Relaxed structures: P42/mnm SnO2(100) on Cc BiScO3(010)

6 cells of SnO2(100) on 1 of BiScO3(010), with [021] along [100]; the film is strained by +4.8% and −1.8% in the plane and −1.5% along its normal. The learned potential PET-MAD placed the film on the substrate, for up to three pairs of terminations. DFT then relaxed up to 6 Å on each side of the interface, with the rest of the substrate held and the rest of the film rigid, and the same atoms of each slab alone.

The interface (28 Bi, 180 O, 28 Sc and 48 Sn atoms), relaxed in r2SCAN+rVV10:
284
Lattice="9.8554 0 0 3.1643 9.5394 0 0 0 51.84" pbc="T T F"
O 7.744 7.409 6.519
O 2.59 7.514 6.569
O 6.696 0.191 6.853
O 5.26 9.184 6.882
O 3.398 2.335 7.315
Bi 4.428 7.354 7.406
Bi 7.872 9.281 7.366
O 6.529 4.521 7.567
Sc 11.245 8.618 7.706
Sc 7.896 6.057 7.893
Sc 1.803 1.287 7.965
Sc 4.739 3.571 8.033
Bi 7.828 2.641 8.109
O 9.546 0.689 8.208
Bi 11.278 4.926 8.231
O 10.018 6.947 8.305
O 9.033 4.473 8.709
O 3.651 4.884 9.045
O 5.853 2.31 9.11
O 1.302 2.957 9.226
O 3.156 7.679 9.299
O 7.553 7.339 9.459
O 2.153 0.262 9.677
O 10.587 9.199 9.725
Bi 9.796 0.09 10.268
O 8.321 2.323 10.273
O 11.109 5.437 10.351
Bi 9.661 7.333 10.417
Sc 9.81 3.663 10.681
Sc 3.261 6.061 10.718
Sc 6.537 1.275 10.772
Sc 6.406 8.463 10.804
Bi 3.117 2.504 11.048
Bi 6.526 4.78 11.146
O 4.633 0.48 11.159
O 5.16 6.797 11.196
O 1.119 2.531 11.985
O 6.078 2.873 12.029
O 3.684 4.45 11.974
O 8.568 4.82 11.952
O 6.986 0.05 12.439
O 2.702 7.301 12.406
O 7.661 7.643 12.362
O 5.266 9.22 12.417
O 3.53 2.054 13.243
O 6.171 5.288 13.246
Bi 4.948 0.025 13.293
Bi 4.718 7.301 13.309
Sc 4.845 3.665 13.614
Sc 8.108 6.053 13.634
Sc 1.598 1.283 13.652
Sc 11.355 8.434 13.672
O 9.517 0.518 14.04
Bi 8.063 2.531 13.977
Bi 1.602 4.795 13.994
O 10.04 6.824 14.043
O 3.641 4.82 14.847
O 6.047 2.531 14.881
O 1.151 2.873 14.924
O 8.611 4.45 14.869
O 2.059 0.05 15.335
O 7.629 7.301 15.301
O 2.733 7.643 15.257
O 10.193 9.22 15.313
O 8.457 2.054 16.139
O 11.099 5.288 16.142
Bi 0.02 0.025 16.188
Bi 9.646 7.301 16.205
Sc 6.526 1.283 16.547
Sc 9.773 3.665 16.51
Sc 3.18 6.053 16.53
Sc 6.427 8.434 16.568
O 4.589 0.518 16.936
Bi 3.136 2.531 16.873
Bi 6.53 4.795 16.889
O 5.112 6.824 16.939
O 8.568 4.82 17.743
O 1.119 2.531 17.776
O 6.078 2.873 17.82
O 3.684 4.45 17.765
O 6.986 0.05 18.23
O 2.702 7.301 18.197
O 7.661 7.643 18.153
O 5.266 9.22 18.208
O 3.53 2.054 19.035
O 6.171 5.288 19.037
Bi 4.948 0.025 19.084
Bi 4.718 7.301 19.1
Sc 1.598 1.283 19.443
Sc 4.845 3.665 19.405
Sc 8.108 6.053 19.426
Sc 11.355 8.434 19.463
O 9.517 0.518 19.831
Bi 8.063 2.531 19.768
Bi 1.602 4.795 19.785
O 10.04 6.824 19.834
O 3.641 4.82 20.639
O 6.047 2.531 20.672
O 1.151 2.873 20.716
O 8.611 4.45 20.66
O 2.727 7.64 20.968
O 7.627 7.277 21.066
O 2.075 0.135 21.177
O 10.257 9.226 21.174
Bi 9.845 0.006 21.936
O 8.475 2.058 21.908
O 11.1 5.238 21.922
Bi 9.672 7.283 22.04
Sc 9.799 3.625 22.265
Sc 3.131 6.125 22.288
Sc 6.506 8.471 22.321
Sc 6.523 1.262 22.35
Bi 6.596 4.928 22.529
O 5.009 7.008 22.492
O 4.628 0.593 22.614
Bi 3.244 2.604 22.708
O 1.162 2.421 23.51
O 6.131 3.014 23.578
O 8.533 4.799 23.553
O 12.068 7.333 23.777
O 7.906 7.566 23.764
O 3.429 4.634 23.881
O 7.431 0.343 24.167
O 5.709 9.172 24.252
O 5.951 5.568 24.542
O 3.637 2.138 24.75
Bi 4.608 7.302 24.803
Bi 7.905 9.509 25.046
Bi 7.942 2.405 25.101
Sc 1.717 1.343 25.207
Bi 11.345 4.975 25.172
Sc 7.854 6.049 25.225
Sc 5.066 3.654 25.357
Sc 11.631 8.533 25.369
O 3.49 9.449 26.01
O 6.067 1.858 26.17
O 7.1 4.285 26.183
O 1.406 3.14 26.304
O 2.396 6.468 26.357
O 7.733 7.707 26.412
O 9.361 5.592 26.754
O 2.827 0.832 26.927
O 10.362 8.789 26.915
O 3.95 4.108 26.963
O 5.028 7.184 27.054
O 8.533 2.217 27.201
Sn 6.935 1.123 27.937
Sn 2.584 2.739 27.911
Sn 8.109 4.212 27.92
Sn 3.611 5.941 27.934
Sn 9.066 7.443 27.877
Sn 4.673 9.067 27.868
O 8.691 9.388 28.742
O 1.179 1.406 28.79
O 6.641 3.016 28.827
O 2.221 4.622 28.791
O 7.728 6.096 28.798
O 3.242 7.844 28.775
O 3.933 2.22 29.309
O 10.42 6.97 29.31
O 6.02 8.567 29.33
O 8.257 0.601 29.397
O 9.425 3.792 29.353
O 4.952 5.403 29.362
Sn 4.225 0.315 30.228
Sn 9.693 1.884 30.233
Sn 5.299 3.508 30.248
Sn 6.359 6.674 30.212
Sn 11.784 8.276 30.246
Sn 10.761 5.089 30.259
O 5.605 1.601 31.139
O 1.223 3.187 31.139
O 2.276 6.387 31.132
O 7.744 7.959 31.114
O 0.155 0.014 31.153
O 6.668 4.794 31.153
O 2.884 0.815 31.658
O 8.341 2.406 31.658
O 3.933 3.995 31.66
O 9.4 5.583 31.669
O 5.002 7.173 31.659
O 10.444 8.755 31.677
Sn 6.969 1.111 32.569
Sn 2.569 2.701 32.569
Sn 8.024 4.291 32.569
Sn 3.624 5.881 32.569
Sn 9.079 7.47 32.569
Sn 4.678 9.06 32.569
O 1.213 1.399 33.495
O 6.668 2.989 33.495
O 2.267 4.579 33.495
O 7.723 6.169 33.495
O 3.322 7.758 33.495
O 8.777 9.348 33.495
O 8.34 0.604 33.984
O 3.94 2.194 33.984
O 9.395 3.784 33.984
O 4.994 5.374 33.984
O 10.45 6.963 33.984
O 6.049 8.553 33.984
Sn 4.241 0.316 34.91
Sn 9.696 1.906 34.91
Sn 5.296 3.496 34.91
Sn 10.751 5.086 34.91
Sn 6.351 6.676 34.91
Sn 11.806 8.265 34.91
O 0.146 0.026 35.834
O 5.601 1.616 35.834
O 1.201 3.205 35.834
O 6.656 4.795 35.834
O 2.256 6.385 35.834
O 7.711 7.975 35.834
O 2.873 0.822 36.328
O 8.328 2.412 36.328
O 3.928 4.002 36.328
O 9.383 5.592 36.328
O 4.982 7.182 36.328
O 10.438 8.771 36.328
Sn 6.969 1.111 37.251
Sn 2.569 2.701 37.251
Sn 8.024 4.291 37.251
Sn 3.624 5.881 37.251
Sn 9.079 7.47 37.251
Sn 4.678 9.06 37.251
O 1.213 1.399 38.177
O 6.668 2.989 38.177
O 2.267 4.579 38.177
O 7.723 6.169 38.177
O 3.322 7.758 38.177
O 8.777 9.348 38.177
O 8.34 0.604 38.666
O 3.94 2.194 38.666
O 9.395 3.784 38.666
O 4.994 5.374 38.666
O 10.45 6.963 38.666
O 6.049 8.553 38.666
Sn 4.241 0.316 39.592
Sn 9.696 1.906 39.592
Sn 5.296 3.496 39.592
Sn 10.751 5.086 39.592
Sn 6.351 6.676 39.592
Sn 11.806 8.265 39.592
O 0.158 0.017 40.495
O 5.613 1.607 40.495
O 1.213 3.197 40.495
O 6.668 4.787 40.495
O 2.267 6.377 40.495
O 7.722 7.966 40.495
O 2.89 0.81 41.026
O 8.345 2.4 41.026
O 3.945 3.99 41.026
O 9.4 5.58 41.026
O 4.999 7.169 41.026
O 10.455 8.759 41.026
Sn 6.963 1.11 41.928
Sn 2.563 2.7 41.928
Sn 8.018 4.29 41.928
Sn 3.618 5.88 41.928
Sn 9.073 7.47 41.928
Sn 4.673 9.059 41.928
O 1.161 1.412 42.812
O 6.616 3.002 42.812
O 2.216 4.592 42.812
O 7.671 6.182 42.812
O 3.271 7.772 42.812
O 8.726 9.361 42.812
O 8.218 0.655 43.439
O 3.817 2.245 43.439
O 9.272 3.835 43.439
O 4.872 5.425 43.439
O 10.327 7.015 43.439
O 5.927 8.605 43.439
Sn 4.302 0.274 44.314
Sn 9.757 1.864 44.314
Sn 5.356 3.454 44.314
Sn 10.811 5.044 44.314
Sn 6.411 6.634 44.314
Sn 11.866 8.224 44.314
O 9.78 0.082 45.313
O 5.379 1.672 45.313
O 10.834 3.262 45.313
O 6.434 4.851 45.313
O 11.889 6.441 45.313
O 7.489 8.031 45.313

The strained slab of P42/mnm SnO2(100) alone (96 O and 48 Sn atoms), relaxed in r2SCAN+rVV10:
144
Lattice="9.8554 0 0 3.1643 9.5394 0 0 0 32" pbc="T T F"
O 2.669 0.858 6.78
O 8.124 2.447 6.779
O 3.724 4.038 6.78
O 9.179 5.628 6.779
O 4.779 7.218 6.78
O 10.234 8.807 6.779
Sn 7.038 1.055 7.775
Sn 2.638 2.646 7.775
Sn 8.093 4.234 7.775
Sn 3.692 5.825 7.775
Sn 9.147 7.415 7.775
Sn 4.747 9.005 7.775
O 1.094 1.447 8.645
O 6.549 3.036 8.644
O 2.149 4.627 8.645
O 7.604 6.216 8.644
O 3.204 7.807 8.645
O 8.659 9.396 8.644
O 8.294 0.615 9.276
O 3.893 2.205 9.276
O 9.348 3.795 9.276
O 4.948 5.385 9.276
O 10.402 6.974 9.276
O 6.002 8.565 9.276
Sn 4.245 0.31 10.16
Sn 9.7 1.9 10.16
Sn 5.3 3.49 10.16
Sn 10.755 5.08 10.16
Sn 6.355 6.67 10.16
Sn 11.809 8.259 10.16
O 0.169 0.011 11.059
O 5.625 1.602 11.059
O 1.224 3.191 11.059
O 6.679 4.782 11.06
O 2.279 6.371 11.06
O 7.734 7.961 11.06
O 2.891 0.807 11.584
O 8.346 2.397 11.585
O 3.946 3.986 11.585
O 9.401 5.576 11.584
O 5 7.166 11.584
O 10.455 8.756 11.585
Sn 6.976 1.105 12.49
Sn 2.575 2.695 12.49
Sn 8.031 4.285 12.49
Sn 3.63 5.875 12.49
Sn 9.085 7.464 12.49
Sn 4.685 9.054 12.49
O 1.219 1.393 13.416
O 6.674 2.983 13.416
O 2.274 4.573 13.416
O 7.729 6.162 13.416
O 3.329 7.752 13.416
O 8.784 9.342 13.416
O 8.347 0.598 13.905
O 3.946 2.188 13.905
O 9.401 3.778 13.905
O 5.001 5.367 13.905
O 10.456 6.957 13.905
O 6.056 8.547 13.905
Sn 4.248 0.31 14.831
Sn 9.703 1.9 14.831
Sn 5.303 3.49 14.831
Sn 10.758 5.08 14.831
Sn 6.357 6.669 14.831
Sn 11.812 8.259 14.831
O 0.153 0.02 15.755
O 5.608 1.609 15.755
O 1.207 3.199 15.755
O 6.662 4.789 15.755
O 2.262 6.379 15.755
O 7.717 7.969 15.755
O 2.879 0.816 16.249
O 8.335 2.406 16.249
O 3.934 3.996 16.249
O 9.389 5.586 16.249
O 4.989 7.176 16.249
O 10.444 8.765 16.249
Sn 6.976 1.105 17.172
Sn 2.575 2.695 17.172
Sn 8.031 4.285 17.172
Sn 3.63 5.875 17.172
Sn 9.085 7.464 17.172
Sn 4.685 9.054 17.172
O 1.219 1.393 18.099
O 6.674 2.983 18.099
O 2.274 4.573 18.099
O 7.729 6.162 18.099
O 3.329 7.752 18.099
O 8.784 9.342 18.099
O 8.347 0.598 18.587
O 3.946 2.188 18.587
O 9.401 3.778 18.587
O 5.001 5.367 18.587
O 10.456 6.957 18.587
O 6.056 8.547 18.587
Sn 4.248 0.31 19.513
Sn 9.703 1.9 19.513
Sn 5.303 3.49 19.513
Sn 10.758 5.08 19.513
Sn 6.357 6.669 19.513
Sn 11.812 8.259 19.513
O 0.164 0.011 20.416
O 5.619 1.601 20.416
O 1.219 3.191 20.416
O 6.674 4.78 20.416
O 2.274 6.37 20.416
O 7.729 7.96 20.416
O 2.897 0.804 20.948
O 8.352 2.394 20.948
O 3.951 3.984 20.948
O 9.406 5.574 20.948
O 5.006 7.163 20.948
O 10.461 8.753 20.948
Sn 6.97 1.104 21.849
Sn 2.57 2.694 21.849
Sn 8.025 4.284 21.849
Sn 3.624 5.874 21.849
Sn 9.079 7.463 21.849
Sn 4.679 9.053 21.849
O 1.168 1.406 22.733
O 6.623 2.996 22.733
O 2.223 4.586 22.733
O 7.678 6.176 22.733
O 3.277 7.766 22.733
O 8.732 9.355 22.733
O 8.224 0.649 23.361
O 3.824 2.239 23.361
O 9.279 3.829 23.361
O 4.878 5.419 23.361
O 10.333 7.009 23.361
O 5.933 8.599 23.361
Sn 4.308 0.268 24.236
Sn 9.763 1.858 24.236
Sn 5.363 3.448 24.236
Sn 10.818 5.038 24.236
Sn 6.418 6.628 24.236
Sn 11.873 8.218 24.236
O 9.786 0.076 25.235
O 5.386 1.666 25.235
O 10.841 3.256 25.235
O 6.441 4.845 25.235
O 11.896 6.435 25.235
O 7.495 8.025 25.235
